Relaxed structures from a DFT study of the reaction Si-O + H2 → Si-H + H-O of one molecule with one Si-O bond in amorphous SiO2

They can include metastable forms, forms that only their symmetry keeps from distorting, and reference structures, such as a clean host or a free molecule. Many lattices were held, and may come from another functional. Learned potentials proposed many of the starting structures, and made any amorphous part.

A cell of the film after the gas was taken out (72 O and 36 Si atoms), relaxed in r2SCAN+rVV10:
108
Lattice="11.7281 0.0129 -0.0083 0.0129 11.4017 0.174 -0.0083 0.174 11.5722" pbc="T T T"
Si 11.425 8.779 0.247
O 2.42 0.522 0.29
Si 3.358 1.828 0.251
Si 2.312 10.31 0.27
O 3.606 5.275 0.43
Si 5.211 5.377 0.542
O 0.745 9.961 0.525
O 8.753 6.438 0.857
O 11.324 3.284 1.034
O 7.795 11.147 0.953
O 3.17 9.468 1.371
O 10.817 8.038 1.565
O 5.804 9.439 1.551
O 3.794 2.445 1.692
Si 9.319 7.493 1.95
Si 7.288 9.97 1.941
O 5.444 5.632 2.128
O 8.31 8.74 2.051
Si 4.427 9.839 2.319
Si 0.023 3.674 2.541
O 4.329 11.421 2.514
Si 4.453 1.513 2.846
O 1.557 3.263 2.793
O 11.599 5.276 2.896
O 6.034 1.768 3.09
O 8.656 1.37 3.341
O 9.434 6.688 3.352
O 7.126 10.668 3.397
O 10.767 2.858 3.486
Si 7.194 0.795 3.708
Si 4.88 5.544 3.658
O 3.788 4.367 3.805
O 4.42 9.274 3.818
Si 2.652 3.236 3.99
Si 10.765 6.056 4.046
O 3.496 1.839 4.114
Si 9.377 2.555 4.187
O 8.285 3.763 4.206
O 4.119 6.826 4.272
O 6.21 5.381 4.554
O 11.467 7.309 4.819
Si 4.074 8.255 5.009
O 10.455 4.985 5.238
O 7.003 0.785 5.305
O 1.772 3.374 5.336
Si 7.272 4.442 5.284
O 2.601 8.638 5.575
O 9.707 2.097 5.696
O 6.414 3.285 6.018
O 9.56 8.811 6
Si 10.888 7.9 6.227
O 5.079 8.343 6.284
O 8.141 5.268 6.383
Si 6.651 1.776 6.526
Si 9.737 5.271 6.681
Si 2.043 3.697 6.882
O 9.338 11.129 6.915
Si 9.36 1.286 7.049
O 2.239 5.307 6.96
O 0.367 8.672 6.965
Si 1.975 8.816 7.057
Si 8.777 9.651 7.146
O 5.311 1.223 7.186
O 10.312 6.696 7.154
O 7.159 9.577 7.164
O 3.376 2.978 7.39
O 7.895 1.761 7.565
Si 5.772 8.871 7.652
O 0.833 3.234 7.833
O 10.087 4.181 7.805
O 2.341 10.227 7.758
O 2.671 7.673 8.007
O 10.497 1.621 8.137
Si 4.343 2.007 8.208
Si 2.208 6.165 8.321
Si 11.093 3.092 8.453
O 4.829 9.907 8.491
O 9.267 9.13 8.606
O 6.102 7.641 8.679
O 3.512 0.805 8.908
O 0.684 6.241 8.857
Si 3.414 10.59 8.93
O 5.274 2.943 9.168
O 3.057 5.384 9.463
O 11.15 3.259 10.048
O 7.858 6.114 10
Si 6.785 7.339 10.122
Si 8.838 9.618 10.081
O 8.453 11.199 10.058
Si 0.233 6.407 10.392
O 2.854 10.076 10.367
O 10.4 6.16 10.463
O 7.578 8.705 10.583
O 7.282 2.031 10.715
Si 5.848 2.745 10.678
Si 2.596 4.816 10.926
O 0.528 7.898 10.92
O 2.657 3.195 10.964
Si 8.29 0.843 11.125
Si 8.993 5.737 11.092
O 10.105 9.485 11.054
O 4.823 1.623 11.259
O 1.112 5.358 11.26
O 5.735 6.828 11.254
Si 10.297 3.094 11.414
O 9.061 4.161 11.427
O 9.679 1.595 11.517
O 5.842 4.159 11.503

A cell of the film with the gas or its products, at a minimum along the reaction's path (2 H, 72 O and 36 Si atoms), relaxed in r2SCAN+rVV10:
110
Lattice="11.5768 0.2785 -0.1733 0.2785 11.6497 -0.3982 -0.1733 -0.3982 12.0152" pbc="T T T"
O 2.842 7.263 -0.113
O 5.136 8.756 -0.088
Si 1.236 6.969 -0.017
Si 5.281 3.103 0.096
O 0.292 8.3 0.07
Si 11.165 0.352 0.2
Si 0.276 3.034 0.588
Si 3.815 8.279 0.725
O 11.47 1.798 0.841
O 4.246 4.129 0.829
O 2.891 9.627 0.795
O 10.825 10.864 0.764
O 9.375 8.54 0.925
Si 10.848 9.262 0.969
O 1.782 3.294 1.097
O 10.847 4.352 1.102
O 5.762 2.027 1.23
O 1.052 6.27 1.412
Si 3.09 3.735 1.911
O 7.084 7.442 1.981
O 9.374 6.184 2.135
O 4.386 7.639 2.109
Si 8.687 7.637 2.114
Si 10.436 5.036 2.493
O 11.313 9.112 2.521
Si 5.11 1.761 2.715
O 3.66 2.49 2.771
O 2.743 4.962 2.91
Si 1.481 5.979 2.931
Si 5.805 7.832 2.917
O 4.851 0.212 3.119
O 5.963 9.41 3.197
O 9.8 3.88 3.379
O 0.132 5.304 3.527
O 9.008 8.385 3.53
O 6.122 2.49 3.738
O 1.844 7.317 3.75
Si 10.378 9.189 3.853
Si 5.464 10.768 3.881
O 9.959 10.688 4.246
O 5.852 6.955 4.286
O 9.366 1.655 4.546
O 6.659 11.418 4.729
Si 9.44 3.257 4.791
O 4.289 10.363 4.913
O 11.277 8.488 4.997
Si 6.442 3.255 5.116
O 7.957 3.804 5.149
Si 1.285 7.876 5.171
O 5.455 4.519 5.306
H 9.13 6.226 5.258
H 9.833 6.444 5.371
Si 9.574 0.379 5.508
O 2.064 9.222 5.578
Si 5.604 6.103 5.651
O 10.509 3.648 5.963
Si 3.248 10.165 6.128
O 1.543 6.672 6.211
O 6.307 2.167 6.309
O 4.221 6.65 6.293
Si 6.742 0.614 6.439
O 10.929 0.599 6.358
O 8.34 0.371 6.58
O 6.813 6.224 6.737
O 2.441 -0.006 6.889
Si 2.843 6.327 7.094
O 2.807 4.778 7.471
O 3.811 9.505 7.51
Si 10.232 3.854 7.564
O 8.971 4.826 7.598
O 5.926 0.069 7.722
Si 10.902 1.057 7.911
O 3.216 2.301 7.939
Si 7.815 5.857 7.966
O 9.941 2.355 8.144
Si 2.364 0.953 8.176
O 10.642 11.407 8.302
O 2.733 7.263 8.411
O 7.145 9.487 8.354
O 0.81 1.251 8.497
O 11.418 4.493 8.473
O 8.518 7.236 8.455
Si 3.247 3.758 8.634
Si 6.746 11.023 8.669
Si 3.571 8.58 8.83
O 4.687 4.17 9.213
O 7.077 5.111 9.194
O 5.018 8.059 9.316
Si 8.106 8.553 9.28
O 7.825 0.114 9.547
O 2.97 0.217 9.465
Si 9.553 11.115 9.454
O 9.375 9.499 9.677
O 2.178 3.814 9.838
O 5.637 11.123 9.834
Si 0.618 4.146 10.073
O 2.795 9.277 10.072
Si 5.872 4.705 10.169
O 7.27 8.082 10.597
Si 4.042 0.313 10.652
Si 5.72 7.635 10.708
O 0.55 5.594 10.821
O 4.366 1.854 10.95
O 0.02 2.957 11.012
O 5.499 6.056 10.97
O 9.836 0.222 11.139
O 6.215 3.585 11.31
O 1.056 10.745 11.345
Si 2.531 10.118 11.448
O 3.642 11.295 11.554

A cell of the film after the reaction (2 H, 72 O and 36 Si atoms), relaxed in r2SCAN+rVV10:
110
Lattice="11.5768 0.2785 -0.1733 0.2785 11.6497 -0.3982 -0.1733 -0.3982 12.0152" pbc="T T T"
O 4.092 11.625 -0.43
O 2.92 7.277 -0.018
O 5.231 8.744 -0.015
Si 1.308 7.021 0.076
O 0.365 8.356 0.102
Si 11.316 0.388 0.216
Si 5.301 3.111 0.243
Si 0.1 3.149 0.565
O 11.519 1.876 0.789
O 1.594 3.669 0.842
Si 3.91 8.286 0.805
O 4.198 4.142 0.863
O 3.012 9.649 0.884
O 11.014 10.945 0.852
O 9.42 8.752 0.989
Si 10.956 9.341 1.014
O 10.643 4.23 1.319
O 5.631 2.047 1.455
O 1.09 6.352 1.518
Si 2.907 3.703 1.75
O 9.509 6.388 2.072
O 7.173 7.523 2.092
O 3.125 2.164 2.226
O 4.467 7.632 2.186
Si 8.763 7.808 2.164
O 11.459 9.071 2.536
Si 10.379 5.158 2.598
Si 4.589 1.601 2.663
O 2.688 4.802 2.932
O 4.562 0.025 3.044
Si 1.519 5.931 3.008
Si 5.866 7.848 3.017
O 5.997 9.418 3.317
O 6.945 3.675 3.582
H 7.785 4.157 3.61
O 0.146 5.284 3.582
O 9.124 8.502 3.601
O 9.515 4.355 3.703
O 1.947 7.211 3.891
Si 10.543 9.249 3.868
Si 5.429 10.797 3.89
O 4.846 2.379 4.048
O 10.256 10.809 4.122
O 9.925 1.839 4.355
O 5.884 6.967 4.38
O 6.66 11.623 4.513
Si 5.949 3.28 4.781
Si 9.716 3.345 4.95
O 11.383 8.536 5.043
O 4.397 10.416 5.069
Si 9.868 0.533 5.325
Si 1.378 7.862 5.271
O 5.266 4.588 5.426
O 2.182 9.209 5.646
H 8.474 3.382 5.696
Si 5.568 6.136 5.745
O 6.53 2.366 6.003
O 10.875 3.829 6.003
O 8.51 0.576 6.222
Si 6.908 0.805 6.181
Si 3.32 10.187 6.24
O 11.114 0.698 6.335
O 1.562 6.693 6.365
O 4.229 6.749 6.423
O 6.812 6.164 6.793
O 2.5 0.013 7.015
Si 2.873 6.358 7.239
O 6.218 0.246 7.538
O 9.073 4.93 7.504
Si 10.378 3.995 7.56
O 2.873 4.816 7.645
O 3.88 9.534 7.623
Si 10.998 1.168 7.877
Si 7.83 5.803 8.007
O 3.333 2.333 8.087
O 10.038 2.474 8.067
O 10.73 11.502 8.231
Si 2.427 1.006 8.28
O 7.224 9.573 8.251
O 0.878 1.372 8.542
O 11.473 4.672 8.529
O 8.431 7.212 8.54
O 2.768 7.298 8.548
Si 6.893 11.144 8.51
Si 3.277 3.783 8.813
Si 3.652 8.592 8.929
O 7.157 4.912 9.191
Si 8.135 8.632 9.23
O 5.102 8.047 9.383
Si 9.682 11.126 9.393
O 7.965 0.161 9.507
O 4.672 4.243 9.471
O 9.479 9.507 9.528
O 2.953 0.273 9.608
O 5.726 11.263 9.613
O 2.128 3.748 9.953
Si 0.595 4.225 10.153
O 2.895 9.284 10.174
Si 5.991 4.685 10.293
O 7.343 8.321 10.621
Si 4.164 0.34 10.659
O 11.305 3.413 10.838
Si 5.858 7.699 10.769
O 0.621 5.661 10.91
O 4.479 1.86 11.043
O 5.823 6.109 11.032
O 10.004 0.128 11.115
O 1.267 10.851 11.449
O 6.271 3.598 11.493
Si 2.706 10.149 11.538

A cell of the film with the gas or its products, at a minimum along the reaction's path (2 H, 72 O and 36 Si atoms), relaxed in r2SCAN+rVV10:
110
Lattice="11.5768 0.2785 -0.1733 0.2785 11.6497 -0.3982 -0.1733 -0.3982 12.0152" pbc="T T T"
O 3.789 11.665 -0.44
O 2.818 7.221 -0.082
O 5.121 8.693 -0.074
Si 1.211 6.932 0.014
Si 5.274 3.075 0.107
O 0.269 8.262 0.123
Si 11.17 0.313 0.23
Si 0.293 3 0.594
Si 3.799 8.236 0.746
O 11.513 1.76 0.847
O 2.885 9.59 0.81
O 10.846 10.841 0.822
O 4.261 4.115 0.855
O 9.35 8.547 0.978
Si 10.837 9.24 1.024
O 1.795 3.282 1.1
O 10.841 4.286 1.119
O 5.75 1.99 1.234
O 1.027 6.217 1.436
Si 3.097 3.717 1.928
O 7.075 7.406 2.003
O 9.38 6.155 2.098
O 4.372 7.603 2.132
Si 8.677 7.6 2.139
Si 10.416 4.994 2.493
O 11.289 9.078 2.579
Si 5.108 1.736 2.727
O 3.661 2.47 2.789
O 2.733 4.934 2.934
Si 5.793 7.805 2.933
Si 1.456 5.933 2.956
O 4.846 0.191 3.144
O 5.946 9.385 3.201
H 1.401 11.173 3.16
O 9.727 3.877 3.39
O 0.11 5.245 3.544
O 9.002 8.287 3.587
O 6.133 2.468 3.737
O 1.808 7.274 3.774
H 1.19 0.195 3.879
Si 10.351 9.128 3.912
Si 5.447 10.736 3.899
O 5.845 6.941 4.306
O 9.908 10.621 4.306
O 9.411 1.607 4.53
Si 9.442 3.208 4.799
O 6.644 11.366 4.761
O 4.266 10.33 4.925
Si 6.429 3.216 5.131
O 11.255 8.432 5.052
O 7.961 3.708 5.222
Si 1.266 7.831 5.202
O 5.468 4.501 5.306
Si 9.56 0.345 5.523
O 2.044 9.182 5.596
Si 5.611 6.081 5.665
O 10.531 3.623 5.947
Si 3.227 10.129 6.141
O 1.548 6.63 6.237
O 6.222 2.126 6.312
O 4.229 6.62 6.314
O 10.907 0.555 6.388
Si 6.709 0.592 6.457
O 8.315 0.4 6.584
O 6.822 6.205 6.748
O 2.42 -0.042 6.91
Si 2.852 6.288 7.113
Si 10.257 3.855 7.547
O 2.822 4.736 7.474
O 3.796 9.468 7.522
O 9.035 4.88 7.551
O 5.915 0.049 7.753
Si 10.879 1.052 7.929
O 3.205 2.261 7.962
Si 7.833 5.838 7.968
O 9.931 2.364 8.135
Si 2.344 0.92 8.194
O 10.614 11.423 8.348
O 2.742 7.216 8.435
O 7.137 9.477 8.386
O 0.792 1.236 8.507
O 11.445 4.467 8.473
O 8.499 7.222 8.491
Si 3.256 3.723 8.645
Si 6.73 11.01 8.703
Si 3.571 8.543 8.844
O 4.709 4.125 9.202
O 7.118 5.027 9.174
O 5.023 8.034 9.328
Si 8.096 8.542 9.311
O 2.94 0.184 9.488
Si 9.533 11.107 9.499
O 7.803 0.104 9.595
O 9.366 9.487 9.704
O 2.195 3.812 9.856
O 5.613 11.107 9.86
Si 0.628 4.125 10.082
O 2.797 9.236 10.089
Si 5.9 4.652 10.154
O 7.264 8.074 10.631
Si 4.013 0.291 10.675
Si 5.721 7.599 10.719
O 0.533 5.569 10.838
O 5.537 6.012 10.944
O 4.328 1.835 10.972
O 0.035 2.931 11.018
O 9.814 0.189 11.199
O 6.216 3.536 11.307
O 1.036 10.683 11.346
Si 2.519 10.077 11.461

A cell of the film after the reaction (2 H, 72 O and 36 Si atoms), relaxed in r2SCAN+rVV10:
110
Lattice="11.5768 0.2785 -0.1733 0.2785 11.6497 -0.3982 -0.1733 -0.3982 12.0152" pbc="T T T"
O 0.406 8.203 -0.164
Si 1.377 6.887 -0.076
O 2.976 7.228 -0.099
O 5.181 8.787 -0.129
Si 5.307 3.103 0.075
Si 11.186 0.292 0.267
Si 0.285 3.001 0.629
Si 3.889 8.311 0.718
O 4.249 4.111 0.802
O 9.512 8.433 0.839
Si 10.999 9.097 0.807
O 2.885 9.61 0.761
O 11.022 10.715 0.832
O 11.525 1.746 0.88
O 10.81 4.288 1.141
O 5.803 2.039 1.214
O 1.776 3.29 1.164
O 1.168 6.201 1.363
Si 3.124 3.723 1.919
O 7.2 7.536 2.018
Si 8.818 7.689 2.134
O 4.494 7.78 2.132
O 11.601 8.637 2.246
O 9.424 6.198 2.291
Si 10.44 4.978 2.553
H 0.952 8.559 2.603
Si 5.173 1.779 2.709
O 3.711 2.481 2.769
O 2.818 4.955 2.924
Si 1.521 5.929 2.912
Si 5.922 7.95 2.943
O 4.945 0.24 3.155
O 6.119 9.512 3.28
O 9.146 8.608 3.422
H 10.983 10.565 3.362
O 9.787 3.828 3.453
O 0.2 5.211 3.507
O 6.188 2.522 3.717
O 1.862 7.274 3.757
Si 5.528 10.836 3.959
Si 10.278 9.535 4.128
O 5.909 7.086 4.315
O 9.334 1.522 4.621
Si 9.423 3.142 4.845
O 4.288 10.383 4.895
O 6.61 11.534 4.92
O 11.288 8.551 4.959
Si 6.394 3.305 5.107
O 9.408 10.506 5.118
O 5.479 4.627 5.153
Si 1.266 7.86 5.172
O 7.953 3.687 5.269
O 2.095 9.19 5.54
Si 5.62 6.171 5.621
Si 9.346 0.418 5.824
O 10.507 3.55 6.002
Si 3.246 10.161 6.106
O 1.528 6.658 6.213
O 5.98 2.317 6.328
O 4.218 6.665 6.271
O 10.782 0.628 6.538
Si 6.551 0.83 6.601
O 6.816 6.214 6.726
O 8.148 0.843 6.846
O 2.392 -0.03 6.883
Si 2.847 6.325 7.082
O 2.834 4.778 7.477
O 9.086 4.955 7.549
O 3.823 9.51 7.485
Si 10.274 3.889 7.588
O 5.8 0.238 7.9
O 3.26 2.273 7.855
Si 7.851 5.887 7.936
Si 10.891 1.143 8.063
Si 2.377 0.954 8.154
O 9.957 2.457 8.304
O 7.141 9.578 8.329
O 2.738 7.27 8.392
O 8.493 7.3 8.404
O 0.84 1.303 8.514
O 11.509 4.484 8.464
O 10.656 11.546 8.54
Si 3.307 3.714 8.587
Si 3.586 8.583 8.801
Si 6.708 11.08 8.75
O 4.746 4.151 9.162
O 7.15 5.083 9.156
Si 8.095 8.611 9.235
O 5.035 8.057 9.273
O 2.993 0.225 9.444
Si 9.505 11.159 9.592
O 7.779 0.158 9.673
O 9.365 9.53 9.67
O 2.255 3.662 9.809
O 5.607 11.06 9.928
O 2.822 9.28 10.05
Si 0.709 4.046 10.057
Si 5.923 4.701 10.124
O 7.283 8.124 10.558
Si 4.025 0.307 10.667
Si 5.745 7.65 10.664
O 0.728 5.494 10.781
O 4.404 1.84 10.934
O 5.553 6.065 10.909
O 0.066 2.914 11.044
O 6.234 3.594 11.287
O 1.025 10.722 11.275
O 9.713 0.139 11.375
Si 2.506 10.112 11.414
O 3.571 11.328 11.56

A cell of the film with the gas or its products, at a minimum along the reaction's path (2 H, 72 O and 36 Si atoms), relaxed in r2SCAN+rVV10:
110
Lattice="11.3752 -0.1831 0.0838 -0.1831 11.777 0.3769 0.0838 0.3769 11.9592" pbc="T T T"
Si 6.548 1.866 0.243
O 2.416 0.171 0.25
Si 2.93 10.495 0.46
O 10.853 10.834 0.648
Si 1.8 1.609 0.674
O 5.253 1.669 1.194
O 7.743 2.419 1.159
Si 3.924 5.627 1.294
O 0.362 1.671 1.404
O 4.535 4.168 1.591
Si 9.642 5.678 1.73
O 2.787 2.263 1.768
O 5.009 6.656 1.881
O 3.49 9.972 1.864
O 2.472 5.83 1.959
O 9.07 9.673 1.986
Si 4.313 2.652 2.08
O 11.213 5.528 2.088
Si 10.551 10.291 2.153
O 9.078 7.037 2.341
O 8.813 4.445 2.366
O 6.818 8.427 2.448
O 0.217 9.331 2.546
Si 8.314 2.928 2.571
Si 8.406 8.423 2.734
Si 10.962 1.254 2.88
O 9.526 1.94 2.901
Si 1.172 5.856 2.91
Si 5.648 7.495 3.073
O 10.6 11.423 3.317
Si 3.711 9.771 3.43
O 4.64 2.544 3.665
O 4.509 8.405 3.747
O 7.231 2.813 3.771
O 1.147 7.232 3.768
O 1.274 4.593 3.927
Si 0.905 8.824 3.929
O 0.389 2.081 4.047
O 4.607 11.003 3.969
O 6.272 6.555 4.23
O 2.285 9.641 4.168
O 8.733 8.633 4.293
Si 5.928 2.376 4.644
Si 0.387 3.538 4.766
O 10.257 3.96 4.975
O 7.073 10.497 5.032
O 5.968 0.863 5.208
O -0.01 9.15 5.201
O 8.581 6.015 5.321
Si 5.585 11.083 5.259
H 3.216 5.583 5.635
H 3.549 6.249 5.607
Si 7.093 6.616 5.623
Si 8.023 9.315 5.562
O 5.843 3.269 5.99
Si 9.412 4.827 6.043
O 7.159 8.115 6.237
O 0.972 3.338 6.258
O 4.943 10.125 6.394
O 9.184 9.833 6.544
O 6.397 5.694 6.745
Si 10.736 9.386 6.703
O 8.318 3.869 6.758
Si 6.732 4.13 7.027
O 10.436 5.476 7.105
O 2.689 11.078 7.127
O 0.097 10.84 7.27
O 2.951 8.456 7.36
Si 3.734 9.89 7.421
Si 0.648 2.579 7.63
O 10.831 8.095 7.662
O 1.553 1.257 7.769
O 10.456 1.895 7.838
O 1.313 6.466 8.026
Si 1.391 11.435 8.022
Si 11.079 6.565 8.107
O 6.461 3.851 8.584
Si 2.504 7.429 8.554
O 0.923 3.559 8.891
O 4.304 9.995 8.908
O 3.837 6.69 9.1
Si 9.956 1.256 9.244
O 8.372 0.941 9.334
O 10.334 6.444 9.536
O 1.598 10.751 9.474
O 1.824 8.179 9.828
O 10.563 11.65 9.936
Si 6.862 4.471 10.031
O 6.466 10.691 10.097
O 8.474 4.692 10.175
O 6.105 5.892 10.246
Si 5.058 9.943 10.309
Si 0.382 3.38 10.417
Si 4.782 6.815 10.422
O 10.462 2.208 10.459
Si 1.237 9.522 10.464
Si 9.817 5.459 10.703
O 5.207 8.369 10.704
O 11.003 9.286 10.821
Si 7.512 11.682 10.792
O 6.34 3.362 11.079
O 11.116 4.551 11.073
Si 10.27 10.684 11.21
O 1.639 2.865 11.293
O 8.665 10.691 11.364
O 4.254 10.846 11.386
O 7.016 0.808 11.568
O 3.907 6.268 11.668
O 1.942 9.788 11.888
O 9.472 6.189 12.095

A cell of the film after the reaction (2 H, 72 O and 36 Si atoms), relaxed in r2SCAN+rVV10:
110
Lattice="11.3752 -0.1831 0.0838 -0.1831 11.777 0.3769 0.0838 0.3769 11.9592" pbc="T T T"
Si 6.624 1.822 0.244
O 2.536 0.14 0.353
Si 3.005 10.45 0.522
O 10.717 11.088 0.576
Si 1.816 1.458 0.93
O 5.278 1.704 1.136
O 7.82 2.216 1.237
Si 3.884 5.678 1.366
O 4.542 4.213 1.532
O 9.204 9.469 1.735
Si 9.644 5.724 1.756
O 2.864 2.272 1.877
O 3.656 9.911 1.882
O 0.653 1.186 2.004
O 4.971 6.685 1.993
Si 4.411 2.704 2.059
O 2.45 5.778 2.087
Si 10.347 10.553 2.072
O 8.609 4.549 2.175
O 11.181 5.501 2.216
Si 8.406 2.994 2.515
O 9.075 7.003 2.508
O 6.851 8.45 2.457
O 9.901 2.449 2.695
Si 8.45 8.441 2.699
O 0.296 10.165 2.685
Si 1.128 6.201 2.943
Si 10.769 1.169 3.081
Si 5.699 7.523 3.135
O 1.131 7.823 3.067
O 9.72 11.615 3.144
H 1.883 2.974 3.246
Si 3.858 9.832 3.467
O 4.841 2.644 3.619
O 7.457 2.742 3.817
O 1.362 3.609 3.769
Si 0.978 9.236 3.81
O 4.605 8.456 3.865
O 4.793 11.062 3.946
O 6.391 6.573 4.248
O 8.83 8.877 4.197
O 2.422 9.868 4.198
H 1.159 5.809 4.345
O 11.235 1.434 4.621
Si 6.082 2.432 4.65
Si 0.315 3.159 4.912
O 10.413 3.984 5.007
O 0.135 9.214 5.177
O 7.175 10.628 5.162
O 5.989 0.944 5.272
O 8.735 6.047 5.336
Si 5.665 11.158 5.311
Si 8.15 9.419 5.545
Si 7.246 6.659 5.621
O 5.975 3.375 5.963
Si 9.542 4.837 6.064
O 7.319 8.175 6.175
O 0.982 3.266 6.385
O 4.966 10.178 6.396
O 9.328 9.876 6.531
Si 10.863 9.389 6.694
O 8.425 3.892 6.762
O 6.555 5.773 6.777
Si 6.853 4.197 7.044
O 10.525 5.439 7.185
O 2.765 11.137 7.238
O 2.95 8.479 7.343
Si 3.768 9.896 7.428
O 0.213 10.791 7.354
O 10.912 8.058 7.596
Si 0.67 2.571 7.795
O 1.571 1.253 7.905
O 10.455 1.967 7.904
O 1.404 6.46 8.066
Si 11.174 6.562 8.132
Si 1.457 11.444 8.134
O 6.56 3.925 8.602
Si 2.546 7.483 8.585
O 4.317 9.869 8.924
O 0.944 3.462 9.128
O 3.879 6.768 9.158
O 8.314 0.954 9.276
Si 9.892 1.287 9.255
O 10.47 6.493 9.583
O 1.654 10.805 9.606
O 1.824 8.232 9.841
O 10.533 11.687 9.885
O 6.438 10.706 10.017
Si 6.926 4.524 10.072
O 8.511 4.862 10.219
Si 5.076 9.917 10.318
O 6.064 5.867 10.354
O 10.298 2.214 10.528
Si 4.786 6.847 10.508
Si 0.26 3.314 10.609
Si 1.267 9.553 10.552
Si 7.485 11.675 10.729
Si 9.877 5.569 10.76
O 5.285 8.376 10.788
O 11.033 9.356 10.901
O 6.517 3.358 11.104
O 11.063 4.543 11.189
Si 10.241 10.745 11.176
O 8.634 10.667 11.261
O 4.263 10.826 11.377
O 7.005 0.761 11.541
O 1.333 2.726 11.665
O 3.853 6.382 11.748
O 1.969 9.766 11.991
O 9.59 6.384 12.12
